Relaxed surfaces of V5Re4S (Cmcm)

Miller indices refer to the conventional cell with roughly a = 3.0 Å, b = 29.5 Å, c = 6.0 Å. A slab's termination, or an adsorbate's site, needn't be the most stable one. Unless it was free, the lattice is the bulk crystal's, which may come from another functional.

A (010) slab (8 Re, 2 S and 10 V atoms), relaxed in PBEsol:
20
Lattice="3.017 0 0 0 6.002 0 0 0 28.5026" pbc="T T F"
S 0 4.502 7.234
V 1.508 0.036 8.299
V 1.508 2.965 8.299
Re 0 1.501 9.745
Re 0 4.502 9.752
V 1.508 0.009 11.253
V 1.508 2.992 11.253
Re 0 4.502 12.733
Re 0 1.501 12.759
V 1.508 0 14.251
V 1.508 3.001 14.251
Re 0 4.502 15.744
Re 0 1.501 15.77
V 1.508 3.01 17.25
V 1.508 5.993 17.25
Re 0 1.501 18.75
Re 0 4.502 18.758
V 1.508 3.037 20.203
V 1.508 5.966 20.203
S 0 1.501 21.268

A (112) slab (40 Re, 10 S and 50 V atoms), relaxed in PBEsol:
100
Lattice="8.5108 0 0 1.0695 14.8227 0 0 0 24.0494" pbc="T T F"
S 1.128 8.107 7.053
V 7.496 9.226 7.451
V 3.26 9.076 7.563
Re 1.107 10.582 7.575
Re 5.328 10.581 7.598
V 3.222 12.039 7.61
V 7.445 12.056 7.596
V 2.117 0.165 7.819
V 6.379 0.166 7.814
Re 1.077 13.459 7.784
Re 5.321 13.512 7.777
Re 8.502 1.635 7.989
Re 4.256 1.67 8.001
V 2.108 3.123 8.025
V 6.392 3.102 8.026
S 4.333 6.99 7.977
Re 4.229 4.541 8.235
Re 8.505 4.57 8.218
V 2.052 6.158 8.214
V 6.431 5.983 8.371
S 7.456 7.809 9.285
V 5.306 8.729 9.345
V 1.078 8.779 9.436
Re 3.21 10.346 9.605
Re 7.458 10.384 9.606
V 1.079 11.838 9.685
V 5.317 11.845 9.675
Re 3.195 13.343 9.806
Re 7.451 13.328 9.803
V 4.249 0.002 9.901
V 8.505 0.007 9.905
Re 2.12 1.509 10.018
Re 6.376 1.493 10.02
V 4.25 2.985 10.118
V 8.501 2.995 10.109
Re 2.126 4.45 10.238
Re 6.384 4.467 10.255
V 4.27 6.044 10.339
V 8.504 6.056 10.303
S 2.137 6.974 10.361
S 5.322 7.721 11.497
V 3.156 8.606 11.569
V 7.485 8.612 11.573
Re 1.064 10.17 11.701
Re 5.319 10.192 11.685
V 3.181 11.679 11.812
V 7.452 11.691 11.811
Re 1.062 13.18 11.916
Re 5.314 13.163 11.917
V 3.186 14.67 12.025
V 7.441 14.67 12.025
Re 4.24 1.337 12.133
Re 8.499 1.354 12.132
V 2.121 2.838 12.237
V 6.361 2.826 12.238
Re 4.239 4.348 12.348
Re 8.494 4.325 12.365
V 2.147 5.911 12.481
V 6.328 5.905 12.477
S 8.492 6.796 12.552
S 3.165 7.543 13.689
V 1.032 8.474 13.711
V 5.309 8.462 13.746
Re 3.176 10.067 13.812
Re 7.429 10.05 13.794
V 1.052 11.532 13.932
V 5.312 11.522 13.941
Re 3.182 13.009 14.031
Re 7.437 13.025 14.029
V 1.053 14.515 14.148
V 5.308 14.51 14.144
Re 2.108 1.174 14.243
Re 6.362 1.189 14.247
V 4.223 2.679 14.365
V 8.496 2.672 14.375
Re 6.355 4.133 14.443
Re 2.092 4.171 14.444
V 4.224 5.739 14.614
V 8.507 5.788 14.705
S 6.357 6.709 14.764
V 7.382 8.534 15.679
V 3.25 8.359 15.835
Re 5.308 9.947 15.832
Re 1.073 9.976 15.814
V 3.194 11.394 16.024
V 7.421 11.415 16.024
Re 1.047 12.848 16.049
S 0.969 7.527 16.072
Re 5.311 12.882 16.06
V 3.185 14.352 16.23
V 7.434 14.352 16.236
Re 8.492 1.006 16.273
Re 4.226 1.058 16.266
V 2.08 2.478 16.44
V 6.368 2.461 16.454
Re 4.195 3.936 16.475
Re 8.486 3.936 16.452
V 2.043 5.441 16.486
V 6.317 5.291 16.598
S 4.174 6.41 16.996

A (132) slab (40 Re, 10 S and 50 V atoms), relaxed in PBEsol:
100
Lattice="8.5108 0 0 3.2085 15.125 0 0 0 25.4952" pbc="T T F"
V 9.627 9.99 7.499
V 5.474 9.787 7.602
S 6.495 7.687 7.84
Re 3.242 11.215 7.825
Re 7.473 11.277 7.81
V 5.335 12.702 8.021
V 9.616 12.745 8.013
Re 3.219 14.124 8.381
Re 7.46 14.127 8.376
V 2.136 0.471 8.638
V 6.376 0.479 8.639
Re 4.254 1.934 9.024
Re 8.51 1.9 9.008
S 9.611 8.138 8.965
V 2.123 3.368 9.267
V 6.396 3.374 9.262
V 7.497 9.213 9.305
V 3.204 9.237 9.433
Re 4.266 4.742 9.663
Re 8.507 4.778 9.653
V 6.494 6.329 9.785
Re 5.36 10.747 9.76
Re 9.607 10.782 9.761
V 2.099 6.318 9.901
S 4.285 7.179 9.854
V 3.223 12.216 10.038
V 7.464 12.226 10.047
Re 5.335 13.685 10.368
Re 9.592 13.674 10.363
V 4.252 0.016 10.673
V 8.507 0.019 10.673
Re 2.121 1.49 10.998
Re 6.383 1.477 10.991
S 7.439 7.844 11.209
V 4.259 2.939 11.308
V 8.501 2.947 11.296
V 5.28 8.698 11.396
V 9.596 8.724 11.411
Re 6.382 4.389 11.648
Re 2.135 4.362 11.656
Re 3.202 10.252 11.771
Re 7.459 10.283 11.792
V 4.298 5.922 11.948
V 8.475 5.93 11.93
S 2.13 6.827 12.138
V 5.325 11.746 12.121
V 9.589 11.743 12.138
Re 3.198 13.21 12.432
Re 7.456 13.2 12.434
V 5.325 14.676 12.748
V 9.58 14.676 12.748
Re 4.244 1.017 13.063
Re 8.496 1.027 13.062
V 2.116 2.481 13.374
V 6.363 2.484 13.357
S 5.311 7.4 13.357
V 3.143 8.305 13.547
V 7.477 8.298 13.565
Re 8.493 3.944 13.703
Re 4.239 3.975 13.724
Re 9.57 9.838 13.847
Re 5.306 9.865 13.84
V 2.162 5.529 14.099
V 6.356 5.503 14.084
V 3.183 11.288 14.187
V 7.452 11.28 14.199
S 8.513 6.383 14.287
Re 5.32 12.737 14.497
Re 9.569 12.75 14.504
V 3.189 14.212 14.822
V 7.445 14.208 14.822
Re 2.106 0.542 15.127
Re 6.36 0.553 15.132
V 8.488 2.002 15.448
V 4.218 2.011 15.457
S 3.156 7.048 15.641
V 5.342 7.909 15.595
Re 6.346 3.445 15.734
Re 2.081 3.48 15.735
V 9.458 7.898 15.71
Re 7.445 9.449 15.842
Re 3.175 9.485 15.833
V 4.237 4.99 16.062
V 8.455 5.014 16.19
V 5.318 10.859 16.229
V 9.556 10.853 16.233
S 6.341 6.089 16.53
Re 3.187 12.293 16.471
Re 7.442 12.327 16.487
V 9.576 13.748 16.857
V 5.306 13.757 16.857
Re 4.222 0.103 17.114
Re 8.492 0.1 17.119
V 2.106 1.525 17.475
V 6.336 1.482 17.482
Re 8.479 2.95 17.685
Re 4.199 3.012 17.67
S 9.457 6.54 17.655
V 1.967 4.44 17.893
V 6.325 4.237 17.996

A (150) slab (32 Re, 8 S and 40 V atoms), relaxed in PBEsol:
80
Lattice="6.002 0 0 0 16.5972 0 0 0 25.3461" pbc="T T F"
V 3.007 13.824 7.432
V 5.996 13.824 7.432
S 1.501 8.198 7.617
Re 1.501 11.99 8.042
Re 4.502 11.954 8.051
Re 4.502 2.086 8.213
Re 1.501 2.173 8.228
V 0.084 9.845 8.584
V 2.917 9.845 8.584
V 3.01 0.118 8.69
V 5.993 0.118 8.69
V 0.02 6.699 8.812
V 2.981 6.699 8.812
Re 1.501 4.571 9.309
S 4.502 8.316 9.347
Re 1.501 14.636 9.275
Re 4.502 14.621 9.272
Re 4.502 4.678 9.356
V 3.005 12.559 9.976
V 5.998 12.559 9.976
V 3.025 2.692 10.077
V 5.978 2.692 10.077
S 1.501 6.891 10.479
Re 1.501 10.519 10.593
Re 4.502 10.533 10.63
Re 1.501 0.679 10.695
Re 4.502 0.657 10.697
V 0.022 8.436 11.229
V 2.979 8.436 11.229
V 0.002 15.221 11.326
V 2.999 15.221 11.326
V 3.039 5.399 11.376
V 5.964 5.399 11.376
Re 1.501 13.203 11.993
Re 4.502 13.196 11.991
Re 1.501 3.301 12.055
Re 4.502 3.316 12.091
S 4.502 6.961 12.18
V 0.006 11.191 12.618
V 2.995 11.191 12.618
V 3.007 1.293 12.728
V 5.996 1.293 12.728
S 1.501 5.523 13.166
Re 1.501 9.168 13.255
Re 4.502 9.183 13.291
Re 1.501 15.886 13.355
Re 4.502 15.878 13.354
V 0.038 7.086 13.97
V 2.963 7.086 13.97
V 3.003 13.86 14.02
V 6 13.86 14.02
V 3.023 4.048 14.117
V 5.98 4.048 14.117
Re 1.501 11.827 14.649
Re 1.501 1.951 14.716
Re 4.502 11.806 14.651
Re 4.502 1.966 14.753
S 4.502 5.593 14.867
V 0.024 9.793 15.269
V 2.977 9.793 15.269
V 0.004 16.522 15.37
V 2.997 16.522 15.37
S 1.501 4.169 15.999
Re 1.501 7.806 15.99
Re 4.502 7.913 16.037
Re 4.502 14.445 16.071
Re 1.501 14.46 16.074
V 3.021 5.785 16.534
V 5.982 5.785 16.534
V 0.009 12.366 16.657
V 2.992 12.366 16.657
V 3.085 2.639 16.762
V 5.918 2.639 16.762
Re 4.502 10.311 17.118
Re 1.501 10.399 17.133
Re 1.501 0.53 17.295
Re 4.502 0.494 17.304
S 4.502 4.286 17.729
V 0.006 15.258 17.914
V 2.995 15.258 17.914

A (041) slab (24 Re, 6 S and 30 V atoms), relaxed in PBEsol with the first 23 atoms held:
60
Lattice="3.017 0 0 -1.5085 19.0441 0 0 0 28.2877" pbc="T T F"
V 0 18.224 11.503
Re 0 1.399 11.689
V 1.508 3.48 11.94
Re 0 5.587 12.153
V 1.508 7.694 12.376
Re 0 9.801 12.598
V 1.508 11.908 12.811
Re 0 13.99 13.062
V 1.508 16.209 13.248
S 1.508 18.489 13.275
V 1.508 1.125 13.898
Re 0 3.264 14.04
V 1.508 5.364 14.26
Re 0 7.466 14.494
V 1.508 9.586 14.705
Re 0 11.706 14.917
V 1.508 13.808 15.151
Re 0 15.908 15.37
V 1.508 18.047 15.512
S 1.508 0.683 16.135
V 1.508 2.963 16.162
Re 0 5.182 16.348
V 1.508 7.263 16.599
V 0 18.899 7.406
Re 0 1.789 7.582
V 1.508 3.91 7.76
Re 0 6.017 8.037
V 1.508 8.15 8.184
Re 0 10.254 8.482
S 1.508 14.708 8.493
V 1.508 12.323 8.73
V 0 16.316 9.249
Re 1.508 18.482 9.35
V 1.508 1.594 9.617
Re 0 3.689 9.836
V 1.508 5.81 10.029
Re 0 7.915 10.259
V 1.508 10.009 10.481
Re 0 12.142 10.713
V 1.508 14.278 10.826
S 0 15.934 11.443
Re 0 9.373 16.802
V 1.508 11.479 17.057
Re 0 13.58 17.266
V 1.508 15.694 17.486
Re 0 17.792 17.74
V 0 0.938 17.947
S 0 3.242 17.959
V 1.508 4.889 18.59
Re 0 7.033 18.648
V 1.508 9.192 18.935
Re 0 11.276 19.131
V 1.508 13.368 19.348
Re 0 15.525 19.47
V 1.508 17.602 19.827
Re 1.508 0.688 19.887
V 0 2.833 20.152
V 1.508 6.866 20.668
S 1.508 4.45 20.912
Re 0 8.765 20.861

A (031) slab (32 Re, 8 S and 40 V atoms), relaxed in PBEsol:
80
Lattice="3.017 0 0 0 34.6199 0 0 0 24.3558" pbc="T T F"
Re 0 14.079 7.438
V 1.508 5.513 7.472
V 0 22.874 7.525
Re 1.508 31.554 7.517
V 1.508 15.978 7.838
Re 0 7.4 7.874
V 0 33.411 7.948
S 0 1.209 8
Re 1.508 24.764 7.976
V 1.508 9.483 8.338
S 0 17.891 8.275
V 0 26.841 8.434
Re 0 11.551 8.795
Re 1.508 28.896 8.881
V 1.508 2.695 8.966
V 0 20.086 9.007
Re 0 4.847 9.341
V 1.508 13.551 9.324
Re 1.508 22.232 9.375
V 0 30.906 9.388
Re 0 15.663 9.832
V 1.508 6.948 9.882
Re 1.508 32.999 9.933
V 0 24.296 9.977
V 1.508 17.822 10.196
V 0 0.493 10.256
Re 0 8.997 10.347
Re 1.508 26.342 10.442
S 1.508 20.055 10.663
V 1.508 11.062 10.835
V 0 28.403 10.922
S 1.508 2.058 11.09
Re 0 13.124 11.372
V 1.508 4.331 11.457
V 0 21.688 11.549
Re 1.508 30.441 11.462
Re 0 6.461 11.904
V 1.508 15.177 11.858
V 0 32.492 11.948
Re 1.508 23.755 12.022
Re 0 17.249 12.334
V 1.508 8.512 12.408
V 0 25.827 12.498
Re 1.508 34.542 12.452
V 1.508 19.315 12.807
V 0 2.053 12.899
Re 0 10.563 12.893
Re 1.508 27.88 12.984
S 0 4.326 13.265
V 1.508 12.601 13.434
V 0 29.942 13.521
S 0 20.949 13.692
Re 0 14.661 13.914
Re 1.508 32.006 14.008
V 1.508 5.891 14.1
V 0 23.182 14.16
Re 0 8.005 14.423
V 1.508 16.708 14.379
Re 1.508 25.341 14.523
V 0 34.056 14.474
Re 1.508 1.537 15.014
V 1.508 10.098 14.968
Re 0 18.772 14.981
V 0 27.453 15.032
V 1.508 20.918 15.349
V 0 3.689 15.39
Re 0 12.108 15.475
Re 1.508 29.453 15.561
V 1.508 14.162 15.922
V 0 31.52 16.018
S 1.508 23.113 16.081
S 1.508 5.175 16.356
V 1.508 7.593 16.408
Re 0 16.24 16.38
V 0 25.026 16.518
Re 1.508 33.604 16.481
Re 0 9.45 16.839
V 1.508 18.13 16.831
V 0 0.871 16.884
Re 1.508 26.925 16.918

A (111) slab (32 Re, 8 S and 40 V atoms), relaxed in PBEsol with the first 33 atoms held:
80
Lattice="6.7176 0 0 0.6775 14.8457 0 0 0 25.0343" pbc="T T F"
V 2.719 5.911 10.534
Re 1.341 13.173 10.5
Re 0.663 1.323 10.773
V 6.078 8.564 10.775
Re 0.663 4.253 11.04
V 6.046 11.616 11.037
S 0.663 6.759 11.268
S 4.022 7.597 11.345
V 6.04 14.601 11.307
V 5.357 2.74 11.576
Re 4.022 10.104 11.573
V 5.325 5.792 11.838
Re 4.022 13.033 11.84
Re 3.345 1.184 12.114
V 1.966 8.445 12.08
Re 3.345 4.165 12.385
V 1.998 11.495 12.374
V 2.004 14.479 12.649
V 1.332 2.617 12.924
Re 6.703 9.947 12.913
V 1.364 5.666 13.218
Re 6.703 12.928 13.184
Re 6.026 1.078 13.457
V 4.723 8.32 13.46
Re 6.026 4.008 13.724
V 4.691 11.372 13.722
S 6.026 6.514 13.953
S 2.667 7.353 14.029
V 4.685 14.356 13.991
V 4.002 2.495 14.26
Re 2.667 9.859 14.258
V 3.97 5.547 14.522
Re 2.667 12.789 14.525
V 3.929 0.082 7.469
V 3.907 3.105 7.693
Re 2.787 10.692 7.755
Re 2.692 13.406 7.953
V 4.131 6.036 8.128
Re 2.078 1.567 8.16
S 2.029 6.955 8.272
V 0.858 8.986 8.259
S 5.448 7.926 8.355
V 0.682 11.879 8.402
Re 2.083 4.486 8.48
V 0.749 14.835 8.62
V 6.75 2.976 8.888
Re 5.385 10.336 8.955
V 6.674 6.054 9.188
Re 5.382 13.277 9.155
Re 4.718 1.422 9.401
V 3.327 8.664 9.391
Re 4.745 4.393 9.711
V 3.369 11.757 9.737
V 3.365 14.73 9.999
Re 1.36 10.191 10.244
V 2.679 2.858 10.263
Re 2.003 0.934 14.765
V 0.613 8.209 14.764
Re 1.969 3.916 15.04
V 0.648 11.259 15.035
V 7.346 14.237 15.332
V 6.677 2.35 15.594
Re 5.313 9.715 15.591
V 6.717 5.438 15.933
Re 5.338 12.667 15.876
Re 4.647 0.838 16.088
V 3.376 8.074 16.11
Re 4.649 3.78 16.337
V 3.268 11.132 16.412
V 3.315 14.12 16.638
Re 1.245 9.615 16.809
V 2.608 2.219 16.896
S 4.599 6.191 16.94
V 2.477 5.131 17.033
S 1.311 7.161 17.055
Re 1.266 12.539 17.067
V 5.928 8.063 17.176
Re 0.762 0.636 17.293
Re 0.583 3.514 17.518
V 6.082 11.003 17.571

A (151) slab (40 Re, 10 S and 50 V atoms), relaxed in PBEsol with the first 40 atoms held:
100
Lattice="6.7176 0 0 -3.3302 16.2479 0 0 0 25.8502" pbc="T T F"
V 4.036 0.559 11.134
Re 6.054 2.199 11.141
V 1.349 3.846 11.148
Re 3.373 5.451 11.142
V -0.687 10.183 11.056
Re 1.369 11.915 11.126
V 3.393 13.52 11.12
Re -1.312 15.166 11.127
V -1.288 7.183 11.212
S 3.373 7.741 12.186
V 2.07 9.608 12.317
Re 4.051 11.325 12.338
V -0.654 12.963 12.341
Re 1.369 14.592 12.346
V 0 0 12.36
Re 2.018 1.656 12.374
V 4.042 3.285 12.379
Re -0.663 4.923 12.382
V 1.317 6.64 12.404
S 0.014 8.507 12.535
V 4.676 9.064 13.509
Re 4.699 1.081 13.594
V -0.006 2.728 13.601
Re 2.018 4.333 13.595
Re 0.014 10.797 13.579
V 2.038 12.402 13.573
Re -2.667 14.048 13.579
V -0.649 15.689 13.587
V 4.074 6.065 13.665
S 2.018 6.623 14.638
Re 0.663 0.538 14.827
V 2.687 2.167 14.832
Re 4.699 3.805 14.835
V 0.715 8.49 14.77
Re 2.696 10.207 14.791
V -2.009 11.845 14.794
Re 0.014 13.474 14.799
V 2.032 15.13 14.813
V -0.038 5.522 14.856
S -1.341 7.389 14.988
S -0.561 9.946 7.096
S 2.756 10.82 7.48
Re 0.747 0.627 7.648
V 2.756 2.28 7.595
V 0.087 5.574 7.584
V -1.823 11.872 7.638
Re 0.086 13.628 7.639
V 2.137 15.254 7.57
Re 4.779 3.949 7.678
Re 2.088 7.142 7.658
V 4.121 8.899 7.664
V 0.689 11.333 8.59
V -1.95 14.634 8.631
Re 3.397 0.054 8.653
V 5.396 1.678 8.665
Re 0.704 3.342 8.679
V 2.697 4.991 8.666
Re 4.774 6.568 8.681
V 0.097 8.269 8.676
Re 2.76 13.031 8.663
S 4.739 8.867 9.757
V 3.401 10.705 9.838
V 1.34 1.103 9.898
Re 3.354 2.761 9.924
V 5.374 4.384 9.923
Re 0.677 6.024 9.936
V 2.667 7.761 9.905
Re -1.313 12.422 9.906
V 0.694 14.072 9.876
Re 2.711 15.704 9.904
S 1.351 9.633 10.051
V 3.339 7.994 15.948
V 5.373 1.603 16.045
Re 0.675 3.259 16.02
Re -1.312 9.707 16.014
V 0.705 11.314 16.036
Re 2.714 12.944 16.023
V -1.989 14.585 16.045
Re 0.03 16.219 16.036
V 2.703 5.005 16.2
Re 3.291 2.643 17.247
V 5.295 4.312 17.218
V -0.679 7.404 17.18
Re 1.324 9.103 17.235
V 1.312 1.007 17.301
S 0.622 5.505 17.341
V 3.365 10.751 17.293
Re -1.354 12.355 17.262
V 0.668 14.012 17.276
Re 2.666 15.636 17.297
S 4.063 6.08 17.965
V 2.006 7.046 18.223
Re 4.03 8.568 18.223
Re 5.966 2.09 18.272
Re 1.285 11.786 18.283
Re -1.383 15.053 18.304
V 3.938 0.465 18.375
V 1.285 3.53 18.377
V -0.748 10.139 18.363
V 3.31 13.42 18.353

A (131) slab (32 Re, 8 S and 40 V atoms), relaxed in PBEsol with the first 31 atoms held:
80
Lattice="6.7176 0 0 2.0325 15.3274 0 0 0 24.8944" pbc="T T F"
Re 0.692 2.687 10.608
V 3.425 10.188 10.583
S 4.728 8.324 10.752
V 5.391 1.067 10.863
S 1.369 9.136 10.974
V 2.672 7.273 11.143
Re 5.406 14.774 11.119
Re 7.409 5.574 11.397
V 3.393 13.147 11.375
Re 8.087 11.564 11.638
V 5.397 3.957 11.656
V 6.031 9.843 11.846
Re 3.373 2.348 11.912
V 1.355 0.711 12.163
Re 8.087 14.401 12.414
V 5.429 6.907 12.48
Re 3.373 5.186 12.688
V 6.063 12.793 12.67
Re 4.051 11.175 12.929
V 1.349 3.602 12.951
Re 6.054 1.976 13.208
V 2.07 9.477 13.183
S 3.373 7.613 13.352
V 4.036 0.356 13.463
S 6.732 8.425 13.574
V 1.317 6.562 13.744
Re 4.051 14.062 13.719
Re 6.054 4.863 13.997
V 2.038 12.436 13.976
Re 6.732 10.853 14.238
V 4.042 3.245 14.257
V 1.409 8.207 7.575
S 6.058 9.201 7.635
Re 6.09 6.703 7.75
V 2.033 14.223 7.67
V 4.156 5.111 7.863
Re 6.775 12.702 7.916
S 2.772 9.977 8.121
Re 2.1 3.481 8.202
V 4.852 11.06 8.155
V 6.767 1.844 8.371
Re 4.794 0.195 8.617
V 4.049 8.014 8.591
Re 2.071 6.302 8.813
V 4.821 13.908 8.785
V 6.748 4.657 9.005
Re 2.731 12.286 9.072
V 7.376 10.549 9.214
Re 4.754 3.065 9.291
V 2.725 1.41 9.536
Re 2.744 15.133 9.81
V 6.768 7.574 9.913
Re 4.701 5.899 10.109
V 7.414 13.51 10.086
V 2.689 4.285 10.339
Re 5.413 11.887 10.351
Re 2.024 1.633 14.501
V 4.681 9.123 14.459
V 2.035 15.324 14.775
Re 6.738 13.682 15.026
V 4.076 6.21 15.116
V 4.697 12.084 15.213
Re 2.002 4.475 15.272
Re 2.689 10.462 15.511
V 6.69 2.876 15.585
Re 4.665 1.225 15.836
V 7.426 8.789 15.751
V 4.687 14.948 16.054
V 6.59 5.729 16.157
S 1.974 6.811 16.192
Re 2.686 13.329 16.313
Re 4.645 4.029 16.403
S 5.396 7.723 16.463
V 7.433 11.698 16.526
V 2.611 2.439 16.732
Re 5.334 10.23 16.709
V 3.336 8.598 16.8
Re 0.612 0.834 16.917
V 7.334 14.536 17.225
Re 5.236 12.776 17.358

A (171) slab (40 Re, 10 S and 50 V atoms), relaxed in PBEsol with the first 40 atoms held:
100
Lattice="6.7176 0 0 -1.9752 17.5383 0 0 0 26.7608" pbc="T T F"
Re 0.692 6.322 11.234
V 4.748 15.011 11.187
S 4.728 9.139 11.434
Re 0.043 16.64 11.424
V 2.672 8.019 11.496
V 4.036 0.725 11.66
V 3.425 10.969 11.825
Re 6.054 2.348 11.897
S 1.369 9.849 11.887
V 1.349 3.978 12.134
Re -1.312 12.667 12.086
V 0.701 14.289 12.318
Re 3.373 5.568 12.352
Re 2.724 15.9 12.551
V 5.429 7.273 12.664
V 0 0 12.796
V -0.687 10.265 12.929
Re 2.018 1.638 13.042
Re 1.369 11.971 13.24
V 4.042 3.25 13.275
Re 6.054 4.872 13.507
V 3.393 13.56 13.459
S 3.373 7.689 13.706
Re -1.312 15.19 13.696
V 1.317 6.569 13.768
V 0.706 16.813 13.932
V 2.07 9.519 14.097
Re 4.699 0.898 14.169
S 0.014 8.399 14.159
V -0.006 2.528 14.406
Re 4.051 11.217 14.358
Re 2.018 4.118 14.624
V -0.654 12.838 14.59
Re 1.369 14.45 14.823
V 4.074 5.823 14.936
V 3.387 16.088 15.069
V 4.676 8.815 15.201
Re 0.663 0.188 15.314
V 2.687 1.8 15.547
Re 0.014 10.521 15.513
V -0.585 14.096 7.552
Re 1.41 15.541 7.775
V 3.475 17.199 7.936
Re 0.74 1.303 8.219
V 2.755 2.93 8.391
V 2.127 13.318 8.579
Re 4.786 4.57 8.715
V 0.097 6.206 8.836
Re 4.149 14.83 8.753
S -0.574 10.535 8.935
V -0.598 16.511 8.904
Re 3.404 0.589 9.133
Re 2.08 7.733 9.147
V 5.404 2.185 9.374
V 4.136 9.403 9.362
S 2.713 11.171 9.387
Re 0.704 3.84 9.618
V 4.801 12.356 9.613
V 2.694 5.461 9.831
Re 0.044 14.084 9.836
Re 4.778 6.999 10.079
V 2.042 15.756 10.054
V 0.108 8.694 10.329
Re 4.063 17.355 10.293
V 1.342 1.451 10.517
V 0.699 11.693 10.625
Re 3.358 3.076 10.77
V 5.378 4.684 11.004
Re 2.74 13.378 10.967
V 2.061 12.115 15.747
Re 4.669 3.434 15.801
V -0.014 5.075 16.031
S 2.017 6.251 16.03
Re 4.064 13.752 15.961
V -0.634 15.367 16.212
V 0.721 8.135 16.32
Re 1.378 16.986 16.433
S 5.417 6.891 16.542
V 5.361 1.067 16.667
Re 2.677 9.744 16.673
Re 0.625 2.694 16.91
V 4.703 11.379 16.916
Re -0.003 12.984 17.095
V 2.673 4.389 17.249
V 2.02 14.623 17.35
V 3.396 7.327 17.389
Re 5.34 9.135 17.563
Re 4.011 16.236 17.607
V 1.301 0.279 17.828
V 0.593 10.652 17.897
Re 3.263 1.934 18.003
Re 2.628 12.261 18.034
V 5.099 3.689 18.217
V 4.664 13.893 18.323
S 0.554 4.618 18.427
Re -0.029 15.513 18.518
V 1.963 17.131 18.822
Re 5.926 1.244 18.936
S 3.879 5.581 18.87
V 1.264 2.547 19.274
